Relaxed surfaces of AuPd7O12 (P2/m)

Miller indices refer to the conventional cell with roughly a = 6.2 Å, b = 3.1 Å, c = 12.8 Å, beta = 107.5°. A slab's termination, or an adsorbate's site, needn't be the most stable one. Unless it was free, the lattice is the bulk crystal's, which may come from another functional.

A (001) slab with OH added as an adsorbate (Au2HO25Pd14), relaxed in RPBE with the first 20 atoms held:
42
Lattice="6.306 0 0 0 6.3712 0 0 0 24.9896" pbc="T T F"
O 0 2.898 5.936
O 3.153 2.898 5.936
O 1.577 5.662 6.271
O 4.73 5.662 6.271
Pd 0 0.382 7.014
Pd 3.153 0.382 7.014
Pd 1.577 3.6 6.967
Pd 4.73 3.6 6.967
O 1.577 1.547 7.786
O 4.73 1.547 7.786
O 0 4.337 8.029
O 3.153 4.337 8.029
O 0 0.119 9.587
O 3.153 0.119 9.587
Pd 1.577 1.35 10.001
Pd 4.73 1.35 10.001
Pd 0 4.536 10.001
Pd 3.153 4.536 10.001
O 0 2.581 10.415
O 3.153 2.581 10.415
O 0 4.749 11.967
O 3.153 4.732 11.968
O 1.575 1.125 12.229
O 4.731 1.125 12.229
Pd 0 2.302 12.995
Pd 3.153 2.298 12.981
Pd 1.584 5.442 13.048
Pd 4.722 5.442 13.048
O 1.586 3.411 13.755
O 4.72 3.411 13.755
O 3.153 6.128 14.116
O 0 6.144 14.173
O 0 2.01 15.777
O 3.153 1.962 15.959
Au 0 0.005 16.219
Pd 1.584 3.197 16.327
Pd 4.722 3.197 16.327
Au 3.153 6.341 16.379
O 0 4.402 16.764
O 3.153 4.382 16.882
O 0 0.458 18.165
H 0 5.961 18.612

A (001) slab with O2H added as an adsorbate (Au2HO26Pd14), relaxed in RPBE with the first 20 atoms held:
43
Lattice="6.306 0 0 0 6.3712 0 0 0 24.9896" pbc="T T F"
O 0 2.898 5.936
O 3.153 2.898 5.936
O 1.577 5.662 6.271
O 4.73 5.662 6.271
Pd 0 0.382 7.014
Pd 3.153 0.382 7.014
Pd 1.577 3.6 6.967
Pd 4.73 3.6 6.967
O 1.577 1.547 7.786
O 4.73 1.547 7.786
O 0 4.337 8.029
O 3.153 4.337 8.029
O 0 0.119 9.587
O 3.153 0.119 9.587
Pd 1.577 1.35 10.001
Pd 4.73 1.35 10.001
Pd 0 4.536 10.001
Pd 3.153 4.536 10.001
O 0 2.581 10.415
O 3.153 2.581 10.415
O 0.001 4.748 11.968
O 3.152 4.73 11.967
O 1.574 1.126 12.233
O 4.732 1.124 12.226
Pd 0.001 2.302 12.997
Pd 3.153 2.297 12.984
Pd 1.583 5.444 13.049
Pd 4.723 5.442 13.045
O 1.587 3.411 13.766
O 4.721 3.41 13.751
O 3.154 6.132 14.11
O 6.304 6.135 14.18
O 0.007 2.006 15.796
O 3.162 1.963 15.97
Au 0.014 0.006 16.259
Pd 1.589 3.199 16.327
Pd 4.732 3.2 16.327
Au 3.167 6.343 16.387
O 0.005 4.39 16.768
O 3.165 4.385 16.882
O 0.058 0.226 18.304
O 0.434 1.519 18.765
H 5.873 1.936 18.957

A (001) slab with O2H added as an adsorbate (Au2HO26Pd14), relaxed in RPBE with the first 20 atoms held:
43
Lattice="6.306 0 0 0 6.3712 0 0 0 24.9896" pbc="T T F"
O 0 2.898 5.936
O 3.153 2.898 5.936
O 1.577 5.662 6.271
O 4.73 5.662 6.271
Pd 0 0.382 7.014
Pd 3.153 0.382 7.014
Pd 1.577 3.6 6.967
Pd 4.73 3.6 6.967
O 1.577 1.547 7.786
O 4.73 1.547 7.786
O 0 4.337 8.029
O 3.153 4.337 8.029
O 0 0.119 9.587
O 3.153 0.119 9.587
Pd 1.577 1.35 10.001
Pd 4.73 1.35 10.001
Pd 0 4.536 10.001
Pd 3.153 4.536 10.001
O 0 2.581 10.415
O 3.153 2.581 10.415
O 0 4.748 11.967
O 3.154 4.731 11.967
O 1.574 1.125 12.232
O 4.733 1.125 12.231
Pd 0.001 2.302 12.998
Pd 3.155 2.298 12.985
Pd 1.583 5.44 13.048
Pd 4.723 5.441 13.047
O 1.587 3.41 13.757
O 4.722 3.41 13.758
O 3.153 6.13 14.11
O 6.304 6.126 14.181
O 0.014 2.018 15.803
O 3.17 1.97 15.962
Au 0.013 0.013 16.259
Pd 1.597 3.203 16.337
Pd 4.74 3.204 16.347
Au 3.166 6.348 16.38
O 0.021 4.402 16.799
O 3.164 4.391 16.888
O 0.119 0.555 18.237
O 5.748 6.04 19.117
H 0.107 5.335 19.267
